Relaxed structures: P21/c Pb2O3(10-2) on R-3m CaCN2(01-12)

1 cell of Pb2O3(10-2) on 4 of CaCN2(01-12), with [010] along [01-1-1]; the film is strained by +4.4% and −4.9% in the plane and +0.5% along its normal. The learned potential PET-MAD placed the film on the substrate, for up to three pairs of terminations. DFT then relaxed up to 6 Å on each side of the interface, with the rest of the substrate held and the rest of the film rigid, and the same atoms of each slab alone.

The interface (28 C, 28 Ca, 56 N, 72 O and 48 Pb atoms), relaxed in r2SCAN+rVV10:
232
Lattice="0 5.3789 0 -14.6676 0 0 0 0 56" pbc="T T F"
N -12.832 1.681 6.824
N -9.165 1.681 6.824
N -5.499 1.681 6.824
N -1.832 1.681 6.824
C -12.832 0.521 7.189
C -9.165 0.521 7.189
C -5.498 0.521 7.189
C -1.831 0.521 7.189
Ca -14.664 3.148 7.266
Ca -10.997 3.148 7.266
Ca -7.33 3.148 7.266
Ca -3.664 3.148 7.266
N -12.831 4.724 7.579
N -9.164 4.724 7.579
N -5.497 4.724 7.579
N -1.83 4.724 7.579
N -11.001 2.965 9.666
N -7.334 2.965 9.666
N -3.667 2.965 9.666
N 0 2.965 9.666
C -11.001 1.831 10.127
C -7.334 1.831 10.127
C -3.667 1.831 10.127
C 0 1.831 10.127
Ca -12.832 4.524 10.086
Ca -9.165 4.524 10.086
Ca -5.499 4.524 10.086
Ca -1.832 4.524 10.086
N -11 0.696 10.588
N -7.333 0.696 10.588
N -3.666 0.696 10.588
N 0.001 0.696 10.588
N -12.834 4.2 12.546
N -9.167 4.2 12.546
N -5.5 4.2 12.546
N -1.833 4.2 12.546
Ca -11.001 0.379 13.03
Ca -7.334 0.379 13.03
Ca -3.667 0.379 13.03
Ca 0 0.379 13.03
C -12.834 3.069 13.03
C -9.167 3.069 13.03
C -5.5 3.069 13.03
C -1.833 3.069 13.03
N -12.834 1.938 13.515
N -9.167 1.938 13.515
N -5.5 1.938 13.515
N -1.833 1.938 13.515
N -11.001 0.071 15.466
N -7.334 0.071 15.466
N -3.667 0.071 15.466
N 0 0.071 15.466
Ca -12.834 1.629 15.95
Ca -9.167 1.629 15.95
Ca -5.5 1.629 15.95
Ca -1.833 1.629 15.95
C -11.001 4.319 15.95
C -7.334 4.319 15.95
C -3.667 4.319 15.95
C 0 4.319 15.95
N -11.001 3.188 16.434
N -7.334 3.188 16.434
N -3.667 3.188 16.434
N 0 3.188 16.434
N -12.834 1.321 18.385
N -9.167 1.321 18.385
N -5.5 1.321 18.385
N -1.833 1.321 18.385
C -12.834 0.19 18.869
C -9.167 0.19 18.869
C -5.5 0.19 18.869
C -1.833 0.19 18.869
Ca -11.001 2.879 18.869
Ca -7.334 2.879 18.869
Ca -3.667 2.879 18.869
Ca 0 2.879 18.869
N -12.834 4.438 19.353
N -9.167 4.438 19.353
N -5.5 4.438 19.353
N -1.833 4.438 19.353
N -3.692 2.617 21.319
N -0.026 2.591 21.284
N -7.336 2.663 21.311
N -10.959 2.503 21.353
C -14.646 1.427 21.659
C -7.33 1.52 21.75
C -3.687 1.48 21.787
Ca -12.782 4.059 21.763
Ca -9.191 4.181 21.841
Ca -5.502 4.2 21.771
Ca -1.863 4.155 21.76
C -11.022 1.386 21.875
N -14.599 0.263 22.044
N -7.321 0.377 22.201
N -3.683 0.348 22.256
N -11.084 0.273 22.39
N -12.934 3.637 24.227
N -1.787 3.999 24.224
N -5.54 4.05 24.247
N -9.014 3.976 24.31
Ca -14.633 0.142 24.366
C -1.749 2.796 24.508
Ca -7.342 0.364 24.588
C -9.171 2.77 24.57
Ca -3.574 0.146 24.755
N -9.312 1.595 24.83
N -1.707 1.613 24.772
C -12.854 2.551 24.762
C -5.461 2.954 24.765
Ca -10.93 5.188 25.088
N -12.792 1.429 25.311
N -5.405 1.823 25.272
O -11.508 3.598 26.905
O -4.158 5.136 26.93
Pb -7.542 3.965 27.235
Pb -0.185 4.484 27.305
O -7.201 0.798 27.547
Pb -5.165 1.482 27.642
Pb -12.483 1.801 27.631
O -10.494 0.831 27.752
O -14.496 2.437 27.896
O -3.15 2.352 27.972
O -5.826 3.3 28.592
O -13.14 5.327 28.609
Pb -3.709 4.214 28.792
Pb -11.06 4.417 28.793
O -8.976 3.727 28.923
O -1.626 4.869 28.962
Pb -8.811 1.493 29.375
Pb -1.474 1.711 29.524
O -4.767 0.523 29.641
O -11.965 2.641 29.628
O -3.538 3.297 30.786
O -10.832 5.312 30.762
Pb -14.152 4.206 30.948
Pb -6.836 4.394 30.932
O -13.922 0.97 31.59
Pb -11.908 1.631 31.574
Pb -4.603 1.584 31.573
O -6.616 2.242 31.557
O -2.511 0.796 31.801
O -9.825 2.422 31.794
O -12.456 3.468 32.509
O -5.137 5.115 32.502
Pb -10.378 4.284 32.703
Pb -3.05 4.31 32.702
O -1.027 3.672 32.759
O -8.344 4.92 32.76
Pb -0.819 1.517 33.392
Pb -8.149 1.705 33.387
O -11.428 0.618 33.499
O -4.119 2.593 33.498
O -10.281 3.308 34.676
O -2.971 5.284 34.677
Pb -6.251 4.202 34.782
Pb -13.583 4.385 34.785
O -6.055 0.978 35.42
O -13.375 2.229 35.414
Pb -11.35 1.592 35.473
Pb -4.024 1.619 35.474
O -9.26 0.787 35.674
O -1.942 2.434 35.666
O -4.569 3.468 36.405
O -11.917 5.115 36.398
Pb -9.83 4.31 36.599
Pb -2.49 4.284 36.599
O -7.806 3.672 36.655
O -0.456 4.92 36.657
Pb -7.6 1.517 37.288
Pb -0.261 1.705 37.284
O -3.541 0.618 37.396
O -10.899 2.593 37.395
O -2.394 3.308 38.573
O -9.751 5.284 38.573
Pb -13.031 4.202 38.678
Pb -5.695 4.385 38.682
O -12.835 0.978 39.317
O -5.488 2.229 39.31
Pb -10.804 1.619 39.37
Pb -3.462 1.592 39.369
O -1.373 0.787 39.57
O -8.722 2.434 39.562
O -11.349 3.468 40.302
O -4.03 5.115 40.294
Pb -9.27 4.284 40.495
Pb -1.942 4.31 40.495
O -14.587 3.672 40.551
O -7.236 4.92 40.553
Pb -14.38 1.517 41.184
Pb -7.041 1.705 41.18
O -10.321 0.618 41.292
O -3.011 2.593 41.291
O -9.174 3.308 42.469
O -1.864 5.284 42.469
Pb -5.144 4.202 42.575
Pb -12.475 4.385 42.578
O -4.948 0.978 43.213
O -12.268 2.229 43.207
Pb -10.242 1.592 43.265
Pb -2.917 1.619 43.266
O -8.153 0.787 43.466
O -0.835 2.434 43.458
O -3.467 3.47 44.184
O -10.791 5.116 44.179
O -6.694 3.663 44.395
Pb -8.715 4.303 44.376
Pb -1.392 4.289 44.377
O -14.034 4.923 44.391
Pb -6.476 1.509 45.027
Pb -13.812 1.7 45.021
O -2.403 0.63 45.231
O -9.73 2.581 45.229
O -8.538 0.011 46.278
O -1.204 3.198 46.276
Pb -11.822 4.206 46.562
Pb -4.49 4.381 46.571
O -11.645 1.017 47.234
O -4.308 2.194 47.248
Pb -2.247 1.557 47.264
Pb -9.584 1.654 47.261
O -0.061 0.663 47.44
O -7.4 2.546 47.449
O -10.094 3.538 48.035
O -2.755 5.052 48.041
Pb -0.724 4.168 48.151
Pb -8.06 4.421 48.154
O -13.345 3.575 48.309
O -6.013 5.014 48.318
Pb -13.11 1.45 48.935
Pb -5.779 1.76 48.943
O -8.871 0.713 49.065
O -1.523 2.493 49.068

The strained slab of P21/c Pb2O3(10-2) alone (72 O and 48 Pb atoms), relaxed in r2SCAN+rVV10:
120
Lattice="0 5.3789 0 -14.6676 0 0 0 0 35.84" pbc="T T F"
O -11.774 3.426 6.858
O -4.428 5.199 6.857
Pb -7.475 4.162 6.967
Pb -0.142 4.46 6.974
O -7.268 0.896 7.592
O -14.605 2.345 7.596
Pb -5.225 1.492 7.768
Pb -12.563 1.751 7.772
O -10.533 0.881 7.87
O -3.194 2.363 7.872
O -5.884 3.361 8.475
O -13.219 5.26 8.486
O -8.976 3.714 8.646
Pb -3.695 4.253 8.646
Pb -11.03 4.368 8.644
O -1.64 4.907 8.656
Pb -8.788 1.541 9.326
Pb -1.457 1.703 9.332
O -4.75 0.522 9.636
O -12.084 2.722 9.638
O -3.542 3.338 10.678
O -10.872 5.283 10.677
Pb -14.136 4.209 10.88
Pb -6.809 4.414 10.874
O -13.906 0.978 11.511
Pb -11.89 1.628 11.53
Pb -4.565 1.614 11.53
O -6.581 2.262 11.497
O -2.493 0.81 11.73
O -9.819 2.438 11.724
O -12.447 3.483 12.443
O -5.129 5.129 12.436
Pb -10.369 4.299 12.637
Pb -3.041 4.325 12.636
O -1.018 3.687 12.693
O -8.335 4.935 12.695
Pb -0.811 1.532 13.326
Pb -8.14 1.719 13.322
O -11.42 0.633 13.434
O -4.11 2.608 13.432
O -10.273 3.323 14.611
O -2.962 5.299 14.611
Pb -6.242 4.217 14.716
Pb -13.574 4.4 14.72
O -13.367 2.244 15.348
O -6.047 0.993 15.355
Pb -11.341 1.607 15.407
Pb -4.015 1.634 15.408
O -9.252 0.802 15.608
O -1.934 2.449 15.6
O -4.56 3.483 16.34
O -11.909 5.129 16.332
Pb -9.821 4.325 16.533
Pb -2.481 4.299 16.533
O -7.798 3.687 16.589
O -0.447 4.935 16.591
Pb -7.591 1.532 17.222
Pb -0.253 1.719 17.218
O -3.532 0.633 17.33
O -10.89 2.608 17.329
O -2.385 3.323 18.507
O -9.743 5.299 18.507
Pb -13.022 4.217 18.612
Pb -5.687 4.4 18.616
O -5.479 2.244 19.245
O -12.826 0.993 19.251
Pb -10.796 1.634 19.304
Pb -3.453 1.607 19.303
O -1.364 0.802 19.504
O -8.714 2.449 19.496
O -11.34 3.483 20.236
O -4.021 5.129 20.229
Pb -9.261 4.299 20.429
Pb -1.934 4.325 20.429
O -14.578 3.687 20.486
O -7.228 4.935 20.487
Pb -14.371 1.532 21.118
Pb -7.032 1.719 21.114
O -10.312 0.633 21.226
O -3.002 2.608 21.225
O -9.165 3.323 22.403
O -1.855 5.299 22.404
Pb -5.135 4.217 22.509
Pb -12.467 4.4 22.512
O -4.939 0.993 23.147
O -12.259 2.244 23.141
Pb -10.233 1.607 23.2
Pb -2.908 1.634 23.201
O -8.144 0.802 23.4
O -0.826 2.449 23.393
O -3.459 3.485 24.118
O -10.783 5.131 24.113
O -6.686 3.678 24.329
Pb -8.707 4.318 24.31
Pb -1.383 4.304 24.311
O -14.025 4.938 24.325
Pb -6.468 1.523 24.961
Pb -13.803 1.715 24.956
O -2.394 0.645 25.165
O -9.721 2.596 25.163
O -8.529 0.025 26.212
O -1.195 3.213 26.21
Pb -11.813 4.221 26.497
Pb -4.481 4.396 26.505
O -11.636 1.032 27.169
Pb -2.239 1.572 27.199
Pb -9.575 1.669 27.195
O -4.299 2.209 27.182
O -0.052 0.677 27.375
O -7.392 2.561 27.384
O -10.086 3.553 27.969
O -2.746 5.067 27.975
Pb -0.715 4.183 28.086
Pb -8.051 4.436 28.088
O -13.337 3.59 28.244
O -6.005 5.029 28.252
Pb -13.101 1.464 28.869
Pb -5.771 1.775 28.877
O -8.863 0.727 28.999
O -1.514 2.508 29.002
